Relaxed structures from a DFT study of these cases:
- an O vacancy with added 2 H near the interface of monoclinic HfO2(001) on amorphous SiO2
- an O vacancy near the interface of monoclinic HfO2(001) on amorphous SiO2

They can include metastable forms and reference structures, such as a clean host or a free molecule. Learned potentials proposed many of the starting structures, and made any amorphous part.

A periodic cell (H2Hf50O177Si39, charge +4), relaxed in r2SCAN:
268
Lattice="11.4649 0 0 0.1224 11.5557 0 0 0 26.6217" pbc="T T T"
O 10.474 1.856 0.049
O 0.537 4.09 0
O 2.901 8.648 0.044
O 7.949 8.872 0.095
O 3.431 11.322 0.06
O 1.206 6.742 0.185
O 6.098 4.162 0.255
O 2.775 2.294 0.475
O 9.66 5.295 0.536
O 0.602 9.313 0.455
O 7.44 0.273 0.585
Hf 5.673 11.405 0.59
O 5.514 7.007 0.694
Hf 3.598 6.79 0.832
Hf 10.009 9.028 0.912
Hf 0.771 2.246 1.143
Hf 7.724 4.522 1.158
Hf 9.12 0.803 1.329
Hf 4.684 3.196 1.31
Hf 0.142 5.595 1.52
Hf 2.398 10.1 1.488
Hf 6.838 8.019 1.631
O 1.177 0.317 1.743
O 3.594 4.933 1.729
O 8.275 2.713 1.763
O 5.839 9.743 1.863
O 10.65 7.376 1.991
O 5.464 1.479 2.345
O 7.756 6.179 2.438
O 10.122 10.715 2.376
O 0.913 3.781 2.497
O 3.279 8.36 2.539
O 10.807 1.768 2.692
O 8.618 8.686 2.707
O 6.282 4.062 2.774
O 1.63 6.274 2.849
O 3.832 10.976 2.761
O 8.124 0.57 3.247
O 3.515 2.856 3.189
O 10.331 5.125 3.213
O 1.225 9.734 3.234
O 5.873 7.583 3.46
Hf 0.199 0.001 3.573
Hf 7.114 2.303 3.586
Hf 2.626 4.631 3.63
Hf 9.505 6.971 3.646
Hf 4.821 9.352 3.686
Hf 3.97 1.064 3.963
Hf 8.657 10.324 4.034
Hf 10.873 3.364 4.066
Hf 6.319 5.704 4.106
Hf 1.768 7.946 4.07
O 1.927 0.793 4.387
O 6.648 10.025 4.448
O 8.857 3.034 4.463
O 4.319 5.388 4.487
O 11.223 7.557 4.573
O 5.852 1.312 5.016
O 10.535 10.54 5.028
O 1.296 3.647 5.077
O 8.215 5.925 5.107
O 3.641 8.247 5.149
O 11.129 1.466 5.301
O 6.581 3.78 5.33
O 4.359 10.729 5.329
O 2.059 6.091 5.439
O 8.936 8.389 5.373
O 3.578 2.087 5.879
O 10.5 4.404 5.93
O 1.36 9.012 5.893
O 8.273 11.315 5.917
O 5.969 6.618 6.041
Hf 1.579 1.736 6.195
Hf 8.498 4.032 6.216
Hf 6.274 10.976 6.233
Hf 3.94 6.371 6.328
Hf 10.854 8.67 6.269
Hf 9.904 0.424 6.645
Hf 5.307 2.761 6.637
Hf 0.761 5.087 6.711
Hf 7.715 7.361 6.728
Hf 3.105 9.677 6.685
O 2.132 11.47 7.031
O 8.972 2.228 7.119
O 6.735 9.128 7.119
O 4.391 4.567 7.197
O 11.344 6.901 7.251
O 10.87 10.304 7.642
O 6.187 1.075 7.651
O 1.642 3.396 7.701
O 8.644 5.65 7.778
O 4.014 7.972 7.776
O 0.083 1.332 7.929
O 7.031 3.61 7.889
O 4.789 10.527 7.92
O 2.447 5.937 8.086
O 9.352 8.201 8.062
O 8.82 0.083 8.541
O 4.276 2.463 8.535
O 2 9.327 8.49
O 11.117 4.732 8.635
O 6.633 6.974 8.697
Hf 7.875 1.839 8.825
Hf 1.061 11.148 8.832
Hf 3.179 4.131 8.876
Hf 5.685 8.813 8.891
Hf 10.333 6.575 8.998
Hf 4.661 0.603 9.243
Hf 7.252 5.116 9.209
Hf 0.082 2.889 9.348
Hf 9.4 9.851 9.333
Hf 2.504 7.629 9.383
H 5.109 6.026 9.461
O 2.678 0.266 9.658
O 7.413 9.483 9.761
O 9.551 2.527 9.863
O 5.232 5.163 9.92
O 0.582 7.138 9.914
O 11.269 10.122 10.211
O 6.566 0.764 10.266
O 1.924 3.148 10.298
O 4.43 7.644 10.438
O 0.395 1.001 10.527
O 7.231 3.303 10.459
O 5.108 10.194 10.49
O 2.839 5.475 10.703
O 8.619 5.524 10.69
O 9.779 7.896 10.82
O 4.293 1.656 11.031
O 2.159 8.868 11.106
O 8.953 10.871 11.185
O 11.161 3.93 11.27
Hf 2.279 1.197 11.507
Hf 7.02 10.52 11.511
Hf 9.15 3.596 11.618
Hf 0.227 8.316 11.704
Hf 6.09 2.189 11.765
Hf 4.393 5.935 11.783
Hf 3.877 9.478 11.946
Hf 10.739 11.527 11.856
Hf 1.467 4.516 12.071
O 7.229 8.467 12.256
O 3.102 11.167 12.348
Hf 8.802 6.947 12.425
O 4.964 3.916 12.47
O 1.465 6.851 12.555
O 10.976 9.813 12.715
O 7.207 0.692 12.83
O 9.61 1.696 12.761
O 2.54 2.871 12.822
O 7.584 3.101 13.014
O 0.73 0.637 13.085
O 9.384 4.994 13.126
O 3.947 7.657 13.053
O 5.546 10.462 13.088
H 6.914 8.451 13.176
O 10.607 7.061 13.316
O 3.183 5.377 13.376
O 4.808 1.585 13.552
Si 8.224 1.724 13.649
Si 3.991 3.068 13.555
O 0.489 4.706 13.741
Si 2.613 6.882 13.697
Si 10.635 5.527 14.078
Si 5.077 0.034 14.243
O 8.118 7.093 14.299
O 1.591 9.822 14.256
Si 0.874 11.322 14.459
O 3.963 10.991 15.036
O 10.809 11.123 14.997
O 3.866 3.462 15.057
O 2.188 7.421 15.135
O 8.199 1.713 15.254
O 6.183 0.262 15.364
O 8.95 9.248 15.499
O 10.38 5.33 15.632
Si 1.563 8.862 15.596
O 1.602 0.462 15.653
Si 8.278 7.775 15.774
O 11.482 8.768 16.003
Si 10.325 9.925 16.013
Si 6.896 1.409 16.258
Si 2.962 11.164 16.299
O 5.995 2.757 16.394
O 6.801 7.878 16.372
Si 4.601 3.604 16.497
O 4.768 5.194 16.685
O 2.454 9.659 16.69
O 9.139 7.033 16.939
Si 10.3 5.925 17.157
O 3.515 0.396 17.506
O 3.544 3.025 17.549
O 0.252 6.595 17.533
O 10.184 10.538 17.468
O 4.623 7.728 17.63
O 7.209 0.805 17.706
Si 6.132 8.334 17.776
O 6.384 9.918 17.827
Si 4.268 6.161 17.908
O 2.695 6.002 18.138
O 10.017 4.819 18.321
Si 3.119 1.717 18.393
O 1.543 1.655 18.69
Si 7.047 11.093 18.729
Si 1.284 6.425 18.779
O 6.735 7.698 19.147
Si 10.075 10.671 19.078
O 5.119 5.632 19.171
O 8.481 10.726 19.396
O 10.747 0.44 19.513
O 1.428 7.811 19.568
O 4.022 1.745 19.705
Si 10.775 4.461 19.759
O 0.704 5.284 19.757
O 10.802 9.415 19.798
Si 0.43 1.513 19.875
O 5.928 11.354 19.851
O 11.112 2.909 19.963
Si 6.238 6.426 20.025
O 7.493 5.481 20.341
Si 0.772 8.988 20.438
O 1.837 10.218 20.436
Si 4.853 0.785 20.701
O 9.886 4.886 21.037
O 1.228 1.077 21.237
O 5.507 6.807 21.431
O 5.919 1.688 21.497
O 3.709 0.026 21.591
Si 8.392 5.016 21.604
Si 2.222 11.294 21.603
O 5.273 4.175 21.925
O 0.554 8.531 21.984
O 7.801 3.589 22.162
Si 6.299 2.991 22.346
Si 5.057 5.677 22.5
O 8.324 6.166 22.769
O 3.551 5.79 23.016
O 1.72 10.636 23.026
Si 0.759 9.343 23.364
O 5.975 5.803 23.836
O 6.067 2.486 23.883
Si 7.366 6.561 24.022
O 10.791 9.791 23.956
O 10.119 0.696 24.28
O 1.68 4.739 24.307
O 7.107 8.13 24.273
O 11.247 2.985 24.355
O 3.525 1.406 24.54
Si 3.213 5.167 24.473
O 1.35 8.383 24.538
O 8.279 10.401 24.467
O 10.66 5.484 24.732
Si 4.795 2.422 24.844
Si 9.808 10.762 24.758
O 4.09 3.865 24.908
Si 0.317 4.366 25.002
Si 11.079 1.617 25.142
Si 7.278 9.402 25.255
O 8.086 5.991 25.388
O 3.477 6.222 25.625
O 1.11 1.083 25.656
O 5.937 10.182 25.681
Si 9.658 6.192 25.767
Si 2.75 1.088 25.924
O 10.123 7.701 25.999
Si 1.401 8.215 26.13
O 5.196 1.816 26.331
O 9.967 10.784 26.393

A periodic cell (H2Hf50O177Si39, charge +4), relaxed in r2SCAN:
268
Lattice="11.4649 0 0 0.1224 11.5557 0 0 0 26.6217" pbc="T T T"
O 10.469 1.865 0.047
O 0.535 4.096 0.003
O 2.897 8.652 0.052
O 7.943 8.878 0.092
O 3.428 11.325 0.063
O 1.199 6.747 0.182
O 6.09 4.161 0.256
O 2.774 2.296 0.492
O 9.659 5.301 0.54
O 0.6 9.32 0.461
O 7.44 0.276 0.593
Hf 5.673 11.411 0.583
O 5.501 6.996 0.728
Hf 3.58 6.789 0.847
Hf 10.004 9.036 0.911
Hf 0.766 2.256 1.146
Hf 7.716 4.533 1.153
Hf 9.123 0.81 1.327
Hf 4.684 3.199 1.323
Hf 0.138 5.602 1.521
Hf 2.395 10.11 1.489
Hf 6.833 8.03 1.628
O 1.17 0.326 1.745
O 3.58 4.924 1.73
O 8.274 2.725 1.759
O 5.821 9.746 1.852
O 10.643 7.383 1.986
O 5.462 1.484 2.353
O 7.756 6.19 2.436
O 10.124 10.725 2.376
O 0.915 3.789 2.504
O 3.278 8.374 2.54
O 10.8 1.78 2.692
O 8.613 8.701 2.7
O 6.285 4.077 2.774
O 1.638 6.292 2.83
O 3.826 10.995 2.765
O 3.541 2.876 3.24
O 10.336 5.139 3.221
O 1.232 9.754 3.247
O 8.134 0.586 3.251
O 5.892 7.609 3.478
Hf 0.201 0.018 3.577
Hf 7.124 2.316 3.577
Hf 2.619 4.644 3.633
Hf 9.498 6.984 3.642
Hf 4.817 9.365 3.683
Hf 3.967 1.063 3.98
Hf 8.657 10.333 4.032
Hf 10.861 3.371 4.071
Hf 6.323 5.721 4.103
Hf 1.763 7.954 4.066
O 1.925 0.834 4.387
O 6.642 10.066 4.429
O 8.848 3.058 4.47
O 4.322 5.418 4.465
O 11.216 7.578 4.556
O 5.86 1.336 5.024
O 10.531 10.554 5.026
O 1.294 3.651 5.085
O 8.219 5.936 5.114
O 3.636 8.258 5.139
O 11.119 1.479 5.3
O 6.581 3.802 5.328
O 4.354 10.743 5.322
O 2.055 6.089 5.414
O 8.925 8.4 5.362
O 10.494 4.399 5.94
O 1.351 8.993 5.902
O 8.268 11.318 5.929
O 3.591 2.046 5.98
O 5.968 6.597 6.057
Hf 1.57 1.76 6.215
Hf 8.495 4.059 6.245
Hf 6.271 10.977 6.23
Hf 3.938 6.381 6.311
Hf 10.838 8.68 6.259
Hf 9.901 0.441 6.643
Hf 5.343 2.782 6.602
Hf 0.761 5.084 6.703
Hf 7.716 7.357 6.737
Hf 3.086 9.689 6.671
O 2.084 11.465 6.995
O 8.94 2.239 7.119
O 6.702 9.117 7.076
O 4.34 4.554 7.169
O 11.311 6.894 7.215
O 10.87 10.318 7.63
O 6.146 1.071 7.684
O 1.671 3.415 7.72
O 8.598 5.639 7.812
O 3.992 7.98 7.753
O 0.077 1.361 7.923
O 6.975 3.61 7.907
O 4.768 10.512 7.895
O 2.408 5.988 8.046
O 9.35 8.218 8.039
O 2.022 9.375 8.502
O 8.839 0.099 8.553
O 11.123 4.74 8.621
O 4.434 2.573 8.687
O 6.66 7.023 8.715
Hf 7.888 1.844 8.844
Hf 1.054 11.171 8.822
Hf 3.166 4.314 8.918
Hf 5.648 8.783 8.856
Hf 10.312 6.574 8.964
H 5.122 2.985 9.24
Hf 4.7 0.47 9.292
Hf 7.069 5.135 9.256
Hf 9.405 9.863 9.315
Hf 0.109 2.913 9.36
Hf 2.494 7.663 9.391
O 2.695 0.345 9.583
O 7.396 9.53 9.69
O 9.57 2.532 9.855
O 5.141 4.964 9.946
O 0.567 7.174 9.862
O 11.263 10.14 10.19
O 6.596 0.697 10.297
O 1.961 3.202 10.301
O 7.215 3.199 10.448
O 4.426 7.691 10.419
O 0.421 1.013 10.525
O 5.097 10.198 10.46
O 2.773 5.576 10.649
O 8.41 5.472 10.793
O 9.771 7.802 10.809
H 7.343 8.181 10.928
O 4.328 1.601 11.035
O 2.143 8.834 11.124
O 8.963 10.796 11.215
O 11.152 3.966 11.252
Hf 2.306 1.195 11.502
Hf 7.029 10.507 11.525
Hf 9.134 3.593 11.61
Hf 4.441 5.905 11.632
Hf 0.203 8.241 11.711
Hf 6.104 2.148 11.819
O 7.182 8.246 11.89
Hf 3.887 9.422 11.943
Hf 10.766 11.497 11.85
Hf 1.48 4.522 12.079
O 3.1 11.13 12.28
O 4.997 3.853 12.49
Hf 8.756 6.881 12.477
O 1.458 6.796 12.554
O 9.631 1.658 12.75
O 11 9.775 12.694
O 2.549 2.846 12.818
O 7.233 0.649 12.857
O 7.611 3.063 13.027
O 3.962 7.628 13.02
O 0.754 0.599 13.073
O 5.555 10.442 13.061
O 9.398 4.944 13.155
O 3.22 5.335 13.285
O 10.61 7.019 13.318
O 4.796 1.544 13.578
Si 3.997 3.053 13.561
Si 8.262 1.688 13.658
O 0.5 4.652 13.748
Si 2.656 6.833 13.653
Si 10.657 5.495 14.086
O 1.62 9.778 14.23
Si 5.213 11.548 14.247
O 8.111 7.107 14.307
Si 0.903 11.276 14.442
O 3.986 10.917 15.03
O 10.837 11.084 14.979
O 3.86 3.461 15.059
O 2.216 7.365 15.095
O 8.221 1.676 15.262
O 6.198 0.222 15.365
O 8.955 9.25 15.523
O 1.632 0.412 15.636
O 10.41 5.316 15.644
Si 1.583 8.802 15.56
Si 8.273 7.781 15.784
O 11.495 8.716 15.954
Si 10.357 9.891 16.003
Si 6.906 1.378 16.254
Si 2.979 11.1 16.289
O 6 2.724 16.373
O 6.803 7.868 16.394
Si 4.607 3.572 16.495
O 4.782 5.157 16.714
O 2.458 9.597 16.67
O 9.145 7.022 16.933
Si 10.309 5.921 17.163
O 3.521 0.335 17.502
O 3.553 2.97 17.537
O 10.264 10.508 17.462
O 0.257 6.596 17.553
O 4.62 7.699 17.641
O 7.211 0.784 17.709
Si 6.122 8.32 17.787
O 6.355 9.908 17.839
Si 4.272 6.131 17.924
O 2.698 5.968 18.149
O 10.022 4.815 18.328
Si 3.127 1.663 18.38
O 1.551 1.611 18.681
Si 7.057 11.069 18.729
Si 1.293 6.41 18.792
Si 10.103 10.642 19.067
O 5.12 5.62 19.196
O 6.731 7.695 19.161
O 8.502 10.681 19.357
O 10.749 0.42 19.524
O 1.457 7.792 19.585
O 4.033 1.697 19.69
Si 10.78 4.446 19.761
O 0.705 5.275 19.773
O 10.822 9.391 19.802
Si 0.439 1.492 19.869
O 11.128 2.894 19.948
O 5.97 11.337 19.883
Si 6.241 6.422 20.039
O 7.5 5.482 20.354
Si 0.792 8.971 20.444
O 1.854 10.204 20.443
Si 4.868 0.765 20.706
O 9.888 4.857 21.045
O 1.241 1.067 21.233
O 5.516 6.81 21.447
O 5.912 1.691 21.504
O 3.723 0.011 21.601
Si 8.397 5.006 21.612
Si 2.235 11.286 21.604
O 5.268 4.177 21.936
O 0.566 8.523 21.992
O 7.797 3.584 22.172
Si 6.293 2.991 22.352
Si 5.058 5.679 22.509
O 8.333 6.155 22.783
O 3.553 5.801 23.026
O 1.726 10.635 23.03
Si 0.764 9.344 23.366
O 5.977 5.8 23.847
O 6.061 2.488 23.891
Si 7.368 6.559 24.027
O 10.795 9.796 23.956
O 10.123 0.701 24.279
O 1.677 4.757 24.314
O 7.111 8.13 24.272
O 11.251 2.992 24.355
O 3.519 1.414 24.548
Si 3.212 5.178 24.481
O 1.35 8.387 24.544
O 8.283 10.405 24.462
O 10.653 5.487 24.735
Si 4.79 2.43 24.85
Si 9.811 10.767 24.754
O 4.083 3.871 24.915
Si 0.316 4.375 25.004
Si 11.08 1.625 25.142
Si 7.279 9.407 25.248
O 8.08 5.994 25.402
O 3.479 6.23 25.636
O 1.108 1.095 25.665
O 5.94 10.192 25.672
Si 9.655 6.198 25.772
Si 2.748 1.096 25.933
O 10.117 7.709 25.997
Si 1.398 8.222 26.134
O 5.189 1.82 26.337
O 9.966 10.792 26.391

A periodic cell (H2Hf50O177Si39, charge +4), relaxed in r2SCAN:
268
Lattice="11.4649 0 0 0.1224 11.5557 0 0 0 26.6217" pbc="T T T"
O 10.469 1.872 0.048
O 0.535 4.103 -0.001
O 2.898 8.66 0.045
O 7.943 8.884 0.088
O 3.427 11.334 0.057
O 1.206 6.752 0.188
O 6.091 4.169 0.252
O 2.769 2.307 0.473
O 9.659 5.307 0.538
O 0.598 9.327 0.455
O 7.437 0.288 0.584
Hf 5.671 11.416 0.58
O 5.512 7.013 0.697
Hf 3.595 6.801 0.829
Hf 10.002 9.046 0.907
Hf 0.766 2.265 1.144
Hf 7.716 4.54 1.153
Hf 9.114 0.825 1.328
Hf 4.679 3.206 1.309
Hf 0.138 5.608 1.52
Hf 2.395 10.116 1.485
Hf 6.833 8.036 1.626
O 1.173 0.335 1.74
O 3.589 4.945 1.726
O 8.273 2.736 1.764
O 5.828 9.756 1.854
O 10.645 7.391 1.983
O 5.461 1.497 2.346
O 7.754 6.198 2.434
O 10.117 10.736 2.371
O 0.91 3.798 2.5
O 3.277 8.377 2.535
O 10.804 1.788 2.696
O 8.613 8.708 2.693
O 6.28 4.083 2.772
O 1.63 6.293 2.841
O 3.825 10.995 2.76
O 8.122 0.597 3.246
O 3.511 2.874 3.19
O 10.331 5.146 3.219
O 1.222 9.754 3.227
O 5.876 7.605 3.46
Hf 0.202 0.022 3.57
Hf 7.112 2.329 3.589
Hf 2.625 4.652 3.626
Hf 9.501 6.993 3.635
Hf 4.816 9.371 3.682
Hf 3.964 1.082 3.962
Hf 8.653 10.346 4.024
Hf 10.866 3.385 4.073
Hf 6.318 5.723 4.104
Hf 1.767 7.964 4.062
O 1.921 0.816 4.39
O 6.642 10.055 4.436
O 8.853 3.061 4.472
O 4.321 5.41 4.478
O 11.219 7.586 4.557
O 5.849 1.336 5.018
O 10.53 10.568 5.018
O 1.298 3.666 5.08
O 8.218 5.951 5.108
O 3.635 8.266 5.141
O 11.126 1.494 5.308
O 6.58 3.801 5.332
O 8.931 8.423 5.346
O 4.353 10.75 5.324
O 2.062 6.105 5.422
O 3.575 2.1 5.881
O 10.502 4.417 5.943
O 1.355 9.044 5.877
O 8.268 11.337 5.912
O 5.969 6.635 6.038
Hf 1.577 1.761 6.209
Hf 8.493 4.068 6.229
Hf 10.85 8.706 6.244
Hf 6.267 10.998 6.222
Hf 3.94 6.388 6.323
Hf 9.896 0.458 6.636
Hf 5.3 2.779 6.637
Hf 0.789 5.082 6.705
Hf 7.714 7.404 6.707
Hf 3.093 9.699 6.678
O 2.111 11.492 7.034
O 8.938 2.248 7.121
O 6.727 9.165 7.104
O 4.386 4.572 7.179
O 11.372 6.925 7.214
O 10.857 10.34 7.622
O 6.18 1.09 7.659
O 1.643 3.405 7.717
O 8.641 5.699 7.79
O 4.003 8.001 7.751
O 0.054 1.357 7.943
O 7.02 3.668 7.897
O 4.773 10.55 7.917
O 9.367 8.239 8.018
O 2.454 5.945 8.054
O 8.806 0.112 8.543
O 4.274 2.458 8.545
O 1.994 9.34 8.484
O 11.105 4.742 8.633
O 6.636 7.045 8.648
Hf 7.825 1.848 8.801
Hf 1.039 11.15 8.827
Hf 3.24 4.171 8.898
Hf 10.369 6.605 8.925
Hf 5.649 8.829 8.879
Hf 7.149 5.245 9.178
Hf 4.64 0.599 9.26
Hf 9.378 9.878 9.301
Hf 0.071 2.908 9.357
Hf 2.519 7.626 9.363
O 2.653 0.26 9.661
O 7.409 9.451 9.752
O 9.43 2.628 9.878
O 0.599 7.139 9.877
O 5.232 4.93 9.984
O 11.241 10.1 10.186
O 6.558 0.694 10.313
O 1.911 3.152 10.303
H 6.032 3.745 10.297
O 6.919 3.208 10.419
O 4.432 7.64 10.409
O 0.351 1 10.53
O 5.094 10.167 10.492
O 2.815 5.487 10.648
O 9.775 7.752 10.807
O 8.337 5.428 10.859
O 4.264 1.595 11.057
O 2.143 8.834 11.103
O 8.946 10.829 11.18
O 11.143 3.929 11.288
Hf 2.249 1.164 11.52
Hf 7.022 10.443 11.514
Hf 4.443 5.885 11.629
Hf 9.166 3.596 11.678
Hf 0.219 8.23 11.696
Hf 6.034 2.001 11.898
Hf 3.859 9.438 11.942
Hf 10.736 11.464 11.855
Hf 1.495 4.5 12.07
O 7.225 8.404 12.265
O 3.088 11.134 12.35
O 4.993 3.795 12.507
O 1.484 6.788 12.537
Hf 8.779 6.879 12.452
O 10.972 9.74 12.691
O 9.639 1.64 12.777
O 2.526 2.827 12.831
O 7.241 0.577 12.902
O 7.597 3 12.982
O 3.979 7.623 13.019
O 0.728 0.573 13.079
O 5.534 10.421 13.088
O 9.409 4.94 13.196
H 6.889 8.388 13.177
O 3.235 5.321 13.293
O 10.62 7.011 13.311
O 4.762 1.502 13.613
Si 3.97 3.037 13.575
Si 2.671 6.822 13.649
Si 8.258 1.647 13.664
O 0.52 4.663 13.747
Si 10.682 5.502 14.103
O 1.604 9.75 14.233
O 8.122 7.044 14.326
Si 5.187 11.501 14.288
Si 0.89 11.249 14.445
O 10.824 11.051 14.983
O 3.837 3.432 15.076
O 2.219 7.345 15.092
O 3.978 10.852 15.08
O 8.203 1.67 15.268
O 6.178 0.206 15.393
O 8.943 9.209 15.522
O 1.624 0.387 15.634
Si 1.564 8.77 15.562
O 10.449 5.327 15.662
Si 8.277 7.733 15.796
O 11.472 8.669 15.937
Si 10.344 9.854 16.001
Si 6.894 1.367 16.267
Si 2.95 11.068 16.316
O 5.989 2.713 16.381
O 6.798 7.847 16.385
Si 4.594 3.558 16.505
O 4.769 5.144 16.709
O 2.408 9.571 16.692
O 9.136 6.991 16.962
Si 10.322 5.91 17.187
O 3.492 0.311 17.521
O 10.259 10.469 17.461
O 3.548 2.954 17.551
O 0.255 6.603 17.593
O 4.619 7.688 17.638
O 7.21 0.775 17.72
Si 6.122 8.307 17.783
O 6.361 9.894 17.834
Si 4.272 6.12 17.924
O 2.7 5.955 18.159
O 10.037 4.791 18.338
Si 3.116 1.649 18.393
O 1.54 1.611 18.69
Si 7.058 11.053 18.733
Si 1.302 6.393 18.819
Si 10.105 10.616 19.066
O 5.131 5.606 19.186
O 6.737 7.682 19.153
O 8.504 10.661 19.357
O 10.751 0.397 19.517
O 1.474 7.767 19.621
O 4.029 1.678 19.697
Si 10.786 4.426 19.777
O 0.719 5.243 19.785
O 10.831 9.367 19.799
Si 0.431 1.474 19.879
O 5.969 11.318 19.886
O 11.112 2.87 19.972
Si 6.249 6.41 20.033
O 7.509 5.473 20.35
O 1.858 10.19 20.45
Si 0.797 8.957 20.456
Si 4.872 0.75 20.711
O 9.895 4.855 21.054
O 1.239 1.049 21.239
O 5.518 6.801 21.437
O 5.919 1.683 21.497
Si 8.401 5.002 21.615
Si 2.239 11.272 21.612
O 3.849 11.554 21.609
O 5.273 4.171 21.928
O 0.556 8.52 22.003
O 7.8 3.579 22.171
Si 6.296 2.985 22.347
Si 5.06 5.673 22.503
O 8.331 6.155 22.779
O 3.553 5.794 23.013
O 1.732 10.625 23.037
Si 0.759 9.342 23.375
O 5.977 5.8 23.84
O 6.06 2.482 23.884
Si 7.366 6.561 24.025
O 10.794 9.805 23.96
O 10.113 0.71 24.278
O 1.676 4.754 24.306
O 7.108 8.132 24.268
O 11.243 2.998 24.355
O 3.516 1.416 24.538
Si 3.21 5.177 24.471
O 1.344 8.38 24.546
O 8.279 10.407 24.457
O 10.655 5.496 24.733
Si 4.787 2.43 24.842
Si 9.805 10.775 24.754
O 4.085 3.873 24.905
Si 0.314 4.379 25.002
Si 11.074 1.63 25.141
Si 7.276 9.41 25.245
O 8.081 5.999 25.398
O 3.477 6.233 25.622
O 1.103 1.094 25.655
O 5.937 10.195 25.67
Si 9.655 6.204 25.77
Si 2.742 1.1 25.923
O 10.118 7.715 25.996
Si 1.396 8.226 26.136
O 5.187 1.825 26.329
O 9.961 10.8 26.389
